Relaxed structures from a DFT study of RhCp(CO)2 adsorbed on Rh(111) precovered with 1.3 (Cp) per nm²

They can include metastable forms and reference structures, such as a clean host or a free molecule. Learned potentials proposed many of the starting structures, and made any amorphous part.

A slab (C17H15O2Rh101), relaxed in rev-vdW-DF2 with the first 50 atoms held:
135
Lattice="13.4753 0 0 -6.7377 11.67 0 0 0 25" pbc="T T F"
Rh 0 1.556 6
Rh 2.695 1.556 6
Rh 5.39 1.556 6
Rh 8.085 1.556 6
Rh 10.78 1.556 6
Rh -1.347 3.89 6
Rh 1.348 3.89 6
Rh 4.043 3.89 6
Rh 6.738 3.89 6
Rh 9.433 3.89 6
Rh -2.695 6.224 6
Rh 0 6.224 6
Rh 2.695 6.224 6
Rh 5.39 6.224 6
Rh 8.085 6.224 6
Rh -4.043 8.558 6
Rh -1.347 8.558 6
Rh 1.348 8.558 6
Rh 4.043 8.558 6
Rh 6.738 8.558 6
Rh -5.39 10.892 6
Rh -2.695 10.892 6
Rh 0 10.892 6
Rh 2.695 10.892 6
Rh 5.39 10.892 6
Rh 1.348 0.778 8.2
Rh 4.043 0.778 8.2
Rh 6.738 0.778 8.2
Rh 9.433 0.778 8.2
Rh 12.128 0.778 8.2
Rh 0 3.112 8.2
Rh 2.695 3.112 8.2
Rh 5.39 3.112 8.2
Rh 8.085 3.112 8.2
Rh 10.78 3.112 8.2
Rh -1.347 5.446 8.2
Rh 1.348 5.446 8.2
Rh 4.043 5.446 8.2
Rh 6.738 5.446 8.2
Rh 9.433 5.446 8.2
Rh -2.695 7.78 8.2
Rh 0 7.78 8.2
Rh 2.695 7.78 8.2
Rh 5.39 7.78 8.2
Rh 8.085 7.78 8.2
Rh -4.043 10.114 8.2
Rh -1.347 10.114 8.2
Rh 1.348 10.114 8.2
Rh 4.043 10.114 8.2
Rh 6.738 10.114 8.2
Rh 2.683 0.003 10.382
Rh 1.348 2.344 10.375
Rh 4.045 2.344 10.372
Rh 6.745 2.33 10.355
Rh 9.44 2.324 10.362
Rh 12.115 2.318 10.391
Rh -2.69 4.666 10.357
Rh 0.014 4.653 10.375
Rh 2.699 4.664 10.371
Rh 5.383 4.659 10.374
Rh 8.09 4.673 10.357
Rh -4.044 7.011 10.366
Rh -1.339 6.997 10.356
Rh 1.362 6.998 10.366
Rh 4.04 6.998 10.366
Rh 6.73 7.011 10.38
Rh -5.39 9.336 10.371
Rh -2.704 9.332 10.365
Rh 0.004 9.333 10.358
Rh 5.402 9.329 10.373
Rh 2.703 9.354 10.392
Rh -6.727 11.665 10.372
Rh -1.349 11.664 10.358
Rh 1.36 11.668 10.363
Rh 4.05 11.665 10.376
Rh 2.711 1.541 12.51
Rh 0.018 1.562 12.514
Rh 5.419 1.551 12.51
Rh 8.074 1.562 12.514
Rh -1.353 3.906 12.523
Rh 6.755 3.869 12.513
Rh 9.442 3.907 12.531
Rh -2.688 6.222 12.522
Rh -0.025 6.238 12.511
Rh 5.412 6.217 12.513
Rh 8.091 6.186 12.514
Rh 1.332 8.545 12.525
Rh 4.047 8.528 12.517
Rh -1.341 8.551 12.523
Rh -2.659 10.908 12.514
Rh -0.01 10.874 12.531
Rh 5.398 10.887 12.5
Rh 2.698 6.235 12.599
Rh -4.02 8.546 12.591
Rh 10.819 1.582 12.732
Rh 1.336 3.892 12.693
Rh 4.064 3.882 12.708
Rh 6.739 8.536 12.694
Rh 2.691 10.84 12.731
Rh -5.371 10.901 12.694
C 11.188 1.433 14.618
C 2.696 5.684 14.641
C -4.494 8.824 14.635
C 3.014 10.594 14.615
C 1.932 3.436 14.736
C 3.41 3.421 14.742
C 1.508 4.808 14.698
C 3.867 4.784 14.708
C 7.625 8.242 14.696
C 6.656 9.302 14.735
C -4.681 10.289 14.697
C -6.087 10.585 14.735
Rh 9.209 0.901 14.834
H 1.331 2.62 15.141
H 4.836 5.115 15.086
H 0.539 5.158 15.057
H 7.443 7.23 15.062
H 5.648 9.208 15.141
H -3.902 10.959 15.066
H -6.52 11.5 15.141
H 3.983 2.588 15.153
H 7.398 3.349 15.233
H 2.705 6.642 15.175
H -3.666 8.351 15.174
H 6.191 0.924 15.335
O 12.044 1.576 15.433
O 3.327 9.785 15.43
C 7.121 1.2 15.829
C 7.757 2.473 15.772
C 8.977 2.387 16.519
C 7.944 0.333 16.622
H 9.698 3.191 16.651
H 1 10.957 16.837
C 9.077 1.071 17.076
H 9.885 0.696 17.697

A slab (C17H15O2Rh101), relaxed in rev-vdW-DF2 with the first 50 atoms held:
135
Lattice="13.4753 0 0 -6.7377 11.67 0 0 0 25" pbc="T T F"
Rh 0 1.556 6
Rh 2.695 1.556 6
Rh 5.39 1.556 6
Rh 8.085 1.556 6
Rh 10.78 1.556 6
Rh -1.347 3.89 6
Rh 1.348 3.89 6
Rh 4.043 3.89 6
Rh 6.738 3.89 6
Rh 9.433 3.89 6
Rh -2.695 6.224 6
Rh 0 6.224 6
Rh 2.695 6.224 6
Rh 5.39 6.224 6
Rh 8.085 6.224 6
Rh -4.043 8.558 6
Rh -1.347 8.558 6
Rh 1.348 8.558 6
Rh 4.043 8.558 6
Rh 6.738 8.558 6
Rh -5.39 10.892 6
Rh -2.695 10.892 6
Rh 0 10.892 6
Rh 2.695 10.892 6
Rh 5.39 10.892 6
Rh 1.348 0.778 8.2
Rh 4.043 0.778 8.2
Rh 6.738 0.778 8.2
Rh 9.433 0.778 8.2
Rh 12.128 0.778 8.2
Rh 0 3.112 8.2
Rh 2.695 3.112 8.2
Rh 5.39 3.112 8.2
Rh 8.085 3.112 8.2
Rh 10.78 3.112 8.2
Rh -1.347 5.446 8.2
Rh 1.348 5.446 8.2
Rh 4.043 5.446 8.2
Rh 6.738 5.446 8.2
Rh 9.433 5.446 8.2
Rh -2.695 7.78 8.2
Rh 0 7.78 8.2
Rh 2.695 7.78 8.2
Rh 5.39 7.78 8.2
Rh 8.085 7.78 8.2
Rh -4.043 10.114 8.2
Rh -1.347 10.114 8.2
Rh 1.348 10.114 8.2
Rh 4.043 10.114 8.2
Rh 6.738 10.114 8.2
Rh 4.045 2.332 10.349
Rh 5.393 4.667 10.349
Rh 1.343 2.346 10.38
Rh 6.749 2.328 10.356
Rh 9.44 2.324 10.363
Rh 12.117 2.318 10.392
Rh -2.686 4.665 10.358
Rh 0.009 4.665 10.375
Rh 2.686 4.673 10.378
Rh 8.095 4.675 10.355
Rh -4.039 7.012 10.369
Rh -1.34 6.997 10.363
Rh 1.355 6.996 10.375
Rh 4.03 7 10.381
Rh 6.736 7.016 10.377
Rh -5.389 9.335 10.372
Rh -2.701 9.327 10.369
Rh 0.007 9.329 10.358
Rh 5.401 9.329 10.371
Rh 2.703 9.355 10.393
Rh -6.726 11.664 10.371
Rh -4.056 11.664 10.377
Rh -1.348 11.658 10.354
Rh 1.36 11.668 10.363
Rh 4.052 11.665 10.375
Rh 0.033 1.556 12.515
Rh 2.719 1.555 12.514
Rh 5.407 1.554 12.512
Rh 8.068 1.564 12.514
Rh -1.366 3.897 12.521
Rh 4.084 3.866 12.511
Rh 6.748 3.876 12.513
Rh 9.44 3.905 12.53
Rh -2.686 6.221 12.518
Rh 5.402 6.203 12.515
Rh 8.088 6.184 12.515
Rh 4.058 8.531 12.515
Rh -1.341 8.551 12.518
Rh 1.332 8.571 12.522
Rh -2.659 10.91 12.515
Rh -0.01 10.877 12.528
Rh 5.4 10.885 12.5
Rh -0.006 6.227 12.589
Rh -4.019 8.543 12.596
Rh 10.824 1.577 12.729
Rh 1.361 3.866 12.698
Rh 2.722 6.225 12.698
Rh 6.743 8.534 12.694
Rh 2.698 10.847 12.736
Rh -5.366 10.899 12.693
C 11.192 1.434 14.615
C 0.481 5.945 14.637
C -4.504 8.82 14.637
C 2.977 10.608 14.626
C 2.06 4.181 14.734
C 0.657 4.48 14.701
C 2.799 5.461 14.735
C 1.837 6.526 14.702
C 7.61 8.246 14.698
C 6.649 9.314 14.735
C -4.681 10.286 14.697
C -6.084 10.592 14.735
Rh 9.211 0.926 14.835
H 2.485 3.262 15.141
H -0.119 3.804 15.065
H 3.807 5.553 15.142
H 7.419 7.237 15.066
H 2.034 7.537 15.066
H 5.639 9.227 15.137
H -3.898 10.953 15.063
H -6.508 11.512 15.137
H 6.189 1.394 15.213
H -0.35 6.425 15.166
H -3.681 8.342 15.18
O 12.051 1.577 15.429
H 7.774 3.579 15.38
O 3.253 9.794 15.45
C 7.129 1.463 15.758
C 7.962 2.615 15.85
C 7.763 0.406 16.487
H 0.645 11.062 16.592
C 9.101 2.271 16.652
H 9.928 2.933 16.895
C 8.968 0.915 17.073
H 9.667 0.359 17.691

A slab (C17H15O2Rh101), relaxed in rev-vdW-DF2 with the first 50 atoms held:
135
Lattice="13.4753 0 0 -6.7377 11.67 0 0 0 25" pbc="T T F"
Rh 0 1.556 6
Rh 2.695 1.556 6
Rh 5.39 1.556 6
Rh 8.085 1.556 6
Rh 10.78 1.556 6
Rh -1.347 3.89 6
Rh 1.348 3.89 6
Rh 4.043 3.89 6
Rh 6.738 3.89 6
Rh 9.433 3.89 6
Rh -2.695 6.224 6
Rh 0 6.224 6
Rh 2.695 6.224 6
Rh 5.39 6.224 6
Rh 8.085 6.224 6
Rh -4.043 8.558 6
Rh -1.347 8.558 6
Rh 1.348 8.558 6
Rh 4.043 8.558 6
Rh 6.738 8.558 6
Rh -5.39 10.892 6
Rh -2.695 10.892 6
Rh 0 10.892 6
Rh 2.695 10.892 6
Rh 5.39 10.892 6
Rh 1.348 0.778 8.2
Rh 4.043 0.778 8.2
Rh 6.738 0.778 8.2
Rh 9.433 0.778 8.2
Rh 12.128 0.778 8.2
Rh 0 3.112 8.2
Rh 2.695 3.112 8.2
Rh 5.39 3.112 8.2
Rh 8.085 3.112 8.2
Rh 10.78 3.112 8.2
Rh -1.347 5.446 8.2
Rh 1.348 5.446 8.2
Rh 4.043 5.446 8.2
Rh 6.738 5.446 8.2
Rh 9.433 5.446 8.2
Rh -2.695 7.78 8.2
Rh 0 7.78 8.2
Rh 2.695 7.78 8.2
Rh 5.39 7.78 8.2
Rh 8.085 7.78 8.2
Rh -4.043 10.114 8.2
Rh -1.347 10.114 8.2
Rh 1.348 10.114 8.2
Rh 4.043 10.114 8.2
Rh 6.738 10.114 8.2
Rh 2.684 0.002 10.38
Rh 8.096 0 10.364
Rh 1.346 2.344 10.377
Rh 4.044 2.339 10.363
Rh 6.744 2.33 10.356
Rh 9.439 2.325 10.363
Rh 12.115 2.317 10.392
Rh -2.688 4.666 10.357
Rh 0.015 4.654 10.373
Rh 2.698 4.667 10.373
Rh 5.387 4.665 10.363
Rh 8.09 4.673 10.358
Rh -4.044 7.012 10.366
Rh -1.338 6.997 10.357
Rh 1.367 6.996 10.373
Rh 4.033 6.999 10.377
Rh 6.73 7.011 10.38
Rh -5.391 9.336 10.372
Rh -2.704 9.333 10.366
Rh 0.005 9.332 10.358
Rh 5.401 9.33 10.372
Rh 2.703 9.355 10.39
Rh -6.727 11.663 10.372
Rh -1.35 11.663 10.359
Rh 4.05 11.665 10.375
Rh 2.709 1.541 12.511
Rh 0.018 1.563 12.516
Rh 5.41 1.556 12.514
Rh 8.07 1.566 12.513
Rh -1.354 3.905 12.521
Rh 6.747 3.873 12.513
Rh 9.441 3.909 12.53
Rh -2.687 6.223 12.522
Rh -0.025 6.238 12.507
Rh 5.41 6.22 12.511
Rh 8.088 6.186 12.515
Rh 4.046 8.538 12.515
Rh -1.342 8.552 12.522
Rh 1.332 8.556 12.521
Rh -2.66 10.909 12.515
Rh -0.012 10.876 12.532
Rh 5.397 10.889 12.5
Rh 4.065 3.877 12.61
Rh -4.021 8.546 12.592
Rh 10.817 1.583 12.734
Rh 1.344 3.88 12.696
Rh 2.702 6.232 12.696
Rh 6.739 8.539 12.695
Rh 2.69 10.845 12.731
Rh -5.373 10.901 12.695
C 11.177 1.448 14.622
C 3.559 4.168 14.646
C -4.497 8.822 14.636
C 3.009 10.599 14.616
C 2.198 3.592 14.704
C 1.235 4.657 14.733
C 3.379 5.635 14.704
C 1.974 5.937 14.733
C 7.62 8.245 14.697
C 6.655 9.309 14.736
C -4.678 10.288 14.697
C -6.083 10.589 14.736
Rh 9.198 0.902 14.834
H 2.003 2.585 15.077
H 0.223 4.562 15.13
H 4.153 6.308 15.077
H 1.551 6.861 15.13
H 7.434 7.233 15.063
H 5.646 9.22 15.142
H -3.897 10.955 15.064
H -6.512 11.507 15.142
H 7.315 3.305 15.208
H 4.376 3.695 15.204
H -3.671 8.346 15.174
H 6.184 0.849 15.37
O 12.026 1.602 15.441
O 3.323 9.787 15.428
C 7.113 1.16 15.845
C 7.709 2.451 15.757
C 8.939 2.416 16.49
C 7.97 0.335 16.648
H 9.636 3.244 16.597
H 1.06 10.958 16.888
C 9.085 1.115 17.073
H 9.911 0.778 17.692

A slab (C17H15O2Rh101), relaxed in rev-vdW-DF2 with the first 50 atoms held:
135
Lattice="13.4753 0 0 -6.7377 11.67 0 0 0 25" pbc="T T F"
Rh 0 1.556 6
Rh 2.695 1.556 6
Rh 5.39 1.556 6
Rh 8.085 1.556 6
Rh 10.78 1.556 6
Rh -1.347 3.89 6
Rh 1.348 3.89 6
Rh 4.043 3.89 6
Rh 6.738 3.89 6
Rh 9.433 3.89 6
Rh -2.695 6.224 6
Rh 0 6.224 6
Rh 2.695 6.224 6
Rh 5.39 6.224 6
Rh 8.085 6.224 6
Rh -4.043 8.558 6
Rh -1.347 8.558 6
Rh 1.348 8.558 6
Rh 4.043 8.558 6
Rh 6.738 8.558 6
Rh -5.39 10.892 6
Rh -2.695 10.892 6
Rh 0 10.892 6
Rh 2.695 10.892 6
Rh 5.39 10.892 6
Rh 1.348 0.778 8.2
Rh 4.043 0.778 8.2
Rh 6.738 0.778 8.2
Rh 9.433 0.778 8.2
Rh 12.128 0.778 8.2
Rh 0 3.112 8.2
Rh 2.695 3.112 8.2
Rh 5.39 3.112 8.2
Rh 8.085 3.112 8.2
Rh 10.78 3.112 8.2
Rh -1.347 5.446 8.2
Rh 1.348 5.446 8.2
Rh 4.043 5.446 8.2
Rh 6.738 5.446 8.2
Rh 9.433 5.446 8.2
Rh -2.695 7.78 8.2
Rh 0 7.78 8.2
Rh 2.695 7.78 8.2
Rh 5.39 7.78 8.2
Rh 8.085 7.78 8.2
Rh -4.043 10.114 8.2
Rh -1.347 10.114 8.2
Rh 1.348 10.114 8.2
Rh 4.043 10.114 8.2
Rh 6.738 10.114 8.2
Rh 0.002 4.664 10.345
Rh 8.074 4.665 10.349
Rh 10.777 4.659 10.35
Rh -2.695 9.342 10.348
Rh 5.39 0 10.369
Rh -1.336 2.319 10.376
Rh 1.34 2.326 10.373
Rh 4.054 2.326 10.4
Rh 6.732 2.331 10.364
Rh 9.43 2.321 10.363
Rh 2.695 4.674 10.374
Rh 5.385 4.681 10.372
Rh -1.344 7.008 10.355
Rh 1.36 6.998 10.377
Rh 4.043 7.003 10.375
Rh 6.719 7.005 10.381
Rh 9.426 7.003 10.353
Rh 2.705 9.33 10.368
Rh 5.384 9.337 10.386
Rh 8.073 9.347 10.377
Rh 0.008 9.355 10.396
Rh -4.053 11.666 10.37
Rh 1.346 11.668 10.372
Rh 4.048 11.656 10.367
Rh 6.735 11.666 10.377
Rh 2.69 1.569 12.506
Rh 8.103 1.572 12.522
Rh 10.748 1.572 12.503
Rh -1.358 3.905 12.52
Rh 1.312 3.902 12.514
Rh 4.029 3.881 12.507
Rh 6.755 3.903 12.522
Rh 9.43 3.892 12.513
Rh -2.706 6.212 12.526
Rh -0.027 6.207 12.519
Rh 8.102 6.211 12.522
Rh -4.031 8.537 12.519
Rh -1.371 8.522 12.523
Rh 6.763 8.538 12.505
Rh 1.324 8.551 12.513
Rh -2.715 10.863 12.509
Rh 2.695 10.884 12.53
Rh 4.028 8.564 12.611
Rh 5.371 10.897 12.616
Rh -0.014 1.578 12.7
Rh 5.361 1.585 12.727
Rh 2.664 6.211 12.691
Rh 5.404 6.218 12.702
Rh -0.012 10.841 12.726
Rh -5.382 10.874 12.687
C 5.032 1.575 14.624
C 4.012 7.966 14.646
C -0.43 10.604 14.597
C 5.904 11.196 14.647
C 12.84 0.992 14.71
C 0.774 1.274 14.725
C 3.276 5.708 14.722
C 4.753 5.71 14.726
C 2.832 7.075 14.699
C 5.195 7.078 14.707
C 7.259 10.603 14.696
C -5.24 11.657 14.72
Rh 6.97 0.88 14.831
H 12.08 1.671 15.1
H 1.221 2.186 15.122
H 9.291 2.888 15.148
H 2.697 4.873 15.12
H 5.332 4.875 15.124
H 1.862 7.411 15.072
H 6.16 7.408 15.095
H 7.448 9.597 15.075
H -4.231 11.559 15.12
H 3.999 8.9 15.218
H 5.098 10.737 15.23
O -0.812 9.819 15.401
H 9.864 0.27 15.526
O 4.227 1.855 15.454
C 8.701 2.177 15.723
C 9.006 0.8 15.931
C 7.462 2.449 16.384
H 6.956 3.411 16.408
C 7.977 0.238 16.762
C 7.034 1.255 17.06
H 1.181 10.872 17.087
H 6.131 1.145 17.654

A slab (C17H15O2Rh101), relaxed in rev-vdW-DF2 with the first 50 atoms held:
135
Lattice="13.4753 0 0 -6.7377 11.67 0 0 0 30" pbc="T T F"
Rh 0 1.556 6
Rh 2.695 1.556 6
Rh 5.39 1.556 6
Rh 8.085 1.556 6
Rh 10.78 1.556 6
Rh -1.347 3.89 6
Rh 1.348 3.89 6
Rh 4.043 3.89 6
Rh 6.738 3.89 6
Rh 9.433 3.89 6
Rh -2.695 6.224 6
Rh 0 6.224 6
Rh 2.695 6.224 6
Rh 5.39 6.224 6
Rh 8.085 6.224 6
Rh -4.043 8.558 6
Rh -1.347 8.558 6
Rh 1.348 8.558 6
Rh 4.043 8.558 6
Rh 6.738 8.558 6
Rh -5.39 10.892 6
Rh -2.695 10.892 6
Rh 0 10.892 6
Rh 2.695 10.892 6
Rh 5.39 10.892 6
Rh 1.348 0.778 8.2
Rh 4.043 0.778 8.2
Rh 6.738 0.778 8.2
Rh 9.433 0.778 8.2
Rh 12.128 0.778 8.2
Rh 0 3.112 8.2
Rh 2.695 3.112 8.2
Rh 5.39 3.112 8.2
Rh 8.085 3.112 8.2
Rh 10.78 3.112 8.2
Rh -1.347 5.446 8.2
Rh 1.348 5.446 8.2
Rh 4.043 5.446 8.2
Rh 6.738 5.446 8.2
Rh 9.433 5.446 8.2
Rh -2.695 7.78 8.2
Rh 0 7.78 8.2
Rh 2.695 7.78 8.2
Rh 5.39 7.78 8.2
Rh 8.085 7.78 8.2
Rh -4.043 10.114 8.2
Rh -1.347 10.114 8.2
Rh 1.348 10.114 8.2
Rh 4.043 10.114 8.2
Rh 6.738 10.114 8.2
Rh 0.012 0 10.362
Rh 2.704 0.003 10.372
Rh -1.343 2.336 10.353
Rh 1.351 2.349 10.379
Rh 4.038 2.345 10.375
Rh 6.731 2.332 10.355
Rh 9.431 2.334 10.353
Rh -2.69 4.681 10.362
Rh 0.014 4.665 10.377
Rh 2.696 4.666 10.376
Rh 5.375 4.66 10.38
Rh 8.084 4.672 10.357
Rh -4.04 7.018 10.375
Rh -1.342 7.012 10.382
Rh 1.351 6.994 10.365
Rh 4.034 6.992 10.367
Rh 6.732 6.998 10.357
Rh -5.374 9.328 10.375
Rh -2.693 9.334 10.375
Rh -0.013 9.325 10.381
Rh 2.691 9.329 10.356
Rh 5.393 9.331 10.358
Rh -1.357 11.666 10.37
Rh 1.337 11.663 10.36
Rh 4.043 11.667 10.355
Rh -0.026 1.543 12.525
Rh 2.691 1.53 12.511
Rh 5.411 1.557 12.521
Rh 8.094 1.556 12.525
Rh 10.775 1.551 12.525
Rh -1.365 3.871 12.524
Rh 6.757 3.88 12.525
Rh 9.43 3.881 12.528
Rh -2.703 6.186 12.513
Rh -0.013 6.227 12.51
Rh 5.418 6.24 12.516
Rh 8.074 6.21 12.525
Rh 1.365 8.563 12.522
Rh 4.046 8.572 12.529
Rh 6.724 8.552 12.524
Rh -5.424 10.902 12.515
Rh 0.033 10.911 12.517
Rh 2.703 10.895 12.525
Rh 5.384 10.891 12.528
Rh 2.702 6.245 12.6
Rh -2.694 10.91 12.606
Rh 1.327 3.88 12.693
Rh 4.063 3.887 12.698
Rh -4.062 8.55 12.696
Rh -1.331 8.557 12.693
C 2.703 5.676 14.638
C -2.701 10.336 14.641
C 1.943 3.426 14.729
C 3.421 3.414 14.734
C 1.515 4.8 14.69
C 3.876 4.778 14.702
C -3.43 8.078 14.733
C -1.953 8.084 14.732
C -3.878 9.443 14.702
C -1.517 9.452 14.699
H 1.348 2.607 15.137
H 4 2.581 15.136
H 0.545 5.144 15.05
H 4.848 5.109 15.074
H -4.007 7.244 15.135
H -1.374 7.255 15.139
H -4.848 9.778 15.072
H -0.549 9.797 15.067
H 2.71 6.631 15.177
H -2.703 11.283 15.192
O -1.457 5.224 16.739
H 2.641 4.592 17.249
C -0.787 4.955 17.645
C 2.411 4.595 18.312
H 2.453 2.416 18.846
H 2.248 6.803 18.763
C 2.327 3.451 19.149
Rh 0.284 4.519 19.09
C 2.212 5.777 19.121
C -1.226 3.947 19.999
C 1.953 5.36 20.441
C 1.97 3.917 20.451
O 11.308 3.587 20.566
H 1.808 3.292 21.326
H 1.745 6 21.293

A slab (C17H15O2Rh101), relaxed in rev-vdW-DF2 with the first 50 atoms held:
135
Lattice="13.4753 0 0 -6.7377 11.67 0 0 0 30" pbc="T T F"
Rh 0 1.556 6
Rh 2.695 1.556 6
Rh 5.39 1.556 6
Rh 8.085 1.556 6
Rh 10.78 1.556 6
Rh -1.347 3.89 6
Rh 1.348 3.89 6
Rh 4.043 3.89 6
Rh 6.738 3.89 6
Rh 9.433 3.89 6
Rh -2.695 6.224 6
Rh 0 6.224 6
Rh 2.695 6.224 6
Rh 5.39 6.224 6
Rh 8.085 6.224 6
Rh -4.043 8.558 6
Rh -1.347 8.558 6
Rh 1.348 8.558 6
Rh 4.043 8.558 6
Rh 6.738 8.558 6
Rh -5.39 10.892 6
Rh -2.695 10.892 6
Rh 0 10.892 6
Rh 2.695 10.892 6
Rh 5.39 10.892 6
Rh 1.348 0.778 8.2
Rh 4.043 0.778 8.2
Rh 6.738 0.778 8.2
Rh 9.433 0.778 8.2
Rh 12.128 0.778 8.2
Rh 0 3.112 8.2
Rh 2.695 3.112 8.2
Rh 5.39 3.112 8.2
Rh 8.085 3.112 8.2
Rh 10.78 3.112 8.2
Rh -1.347 5.446 8.2
Rh 1.348 5.446 8.2
Rh 4.043 5.446 8.2
Rh 6.738 5.446 8.2
Rh 9.433 5.446 8.2
Rh -2.695 7.78 8.2
Rh 0 7.78 8.2
Rh 2.695 7.78 8.2
Rh 5.39 7.78 8.2
Rh 8.085 7.78 8.2
Rh -4.043 10.114 8.2
Rh -1.347 10.114 8.2
Rh 1.348 10.114 8.2
Rh 4.043 10.114 8.2
Rh 6.738 10.114 8.2
Rh 0.012 -0.001 10.362
Rh 2.704 0.003 10.372
Rh -1.343 2.336 10.352
Rh 1.351 2.348 10.379
Rh 4.038 2.345 10.375
Rh 6.731 2.332 10.355
Rh 9.432 2.334 10.353
Rh -2.69 4.681 10.362
Rh 0.015 4.664 10.378
Rh 2.696 4.666 10.376
Rh 5.376 4.66 10.379
Rh 8.084 4.672 10.356
Rh -4.04 7.018 10.375
Rh -1.342 7.013 10.383
Rh 1.351 6.994 10.366
Rh 4.034 6.992 10.368
Rh 6.732 6.998 10.358
Rh -5.375 9.328 10.375
Rh -2.693 9.334 10.376
Rh -0.013 9.324 10.382
Rh 2.691 9.329 10.356
Rh 5.393 9.331 10.359
Rh -1.357 11.666 10.37
Rh 1.337 11.662 10.36
Rh 4.043 11.667 10.355
Rh -0.026 1.544 12.525
Rh 2.691 1.531 12.511
Rh 5.411 1.557 12.521
Rh 8.094 1.556 12.525
Rh 10.775 1.551 12.525
Rh -1.365 3.871 12.524
Rh 6.758 3.88 12.524
Rh 9.431 3.881 12.528
Rh -2.703 6.186 12.513
Rh -0.012 6.227 12.51
Rh 5.418 6.239 12.516
Rh 8.074 6.21 12.525
Rh 1.365 8.562 12.523
Rh 4.045 8.571 12.529
Rh 6.724 8.551 12.524
Rh -5.424 10.902 12.515
Rh 0.033 10.91 12.519
Rh 2.703 10.895 12.526
Rh 5.384 10.891 12.528
Rh 2.699 6.243 12.605
Rh -2.694 10.911 12.606
Rh 1.328 3.88 12.7
Rh 4.065 3.888 12.693
Rh -4.062 8.551 12.696
Rh -1.332 8.557 12.7
C 2.699 5.667 14.642
C -2.701 10.344 14.643
C 1.967 3.409 14.732
C 3.445 3.414 14.73
C 1.522 4.775 14.703
C 3.882 4.782 14.699
C -3.44 8.09 14.735
C -1.962 8.09 14.738
C -3.881 9.457 14.701
C -1.52 9.457 14.705
H 1.385 2.578 15.134
H 4.034 2.588 15.133
H 0.553 5.108 15.078
H 4.851 5.124 15.066
H -4.024 7.263 15.141
H -1.382 7.261 15.144
H -4.85 9.794 15.073
H -0.553 9.801 15.078
H 2.699 6.618 15.186
H -2.698 11.292 15.191
O -1.067 11.521 17.571
O -4.214 8.809 18.107
C -1.401 10.848 18.451
C -3.349 9.176 18.781
Rh -1.961 9.776 19.855
H 0.642 8.569 20.851
C -0.297 8.955 21.236
H -1.608 7.151 21.314
C -1.473 8.217 21.475
C -0.585 10.335 21.541
H 0.121 11.158 21.457
C -2.484 9.131 21.963
C -1.913 10.426 22.063
H -3.496 8.856 22.248
H -2.409 11.326 22.413
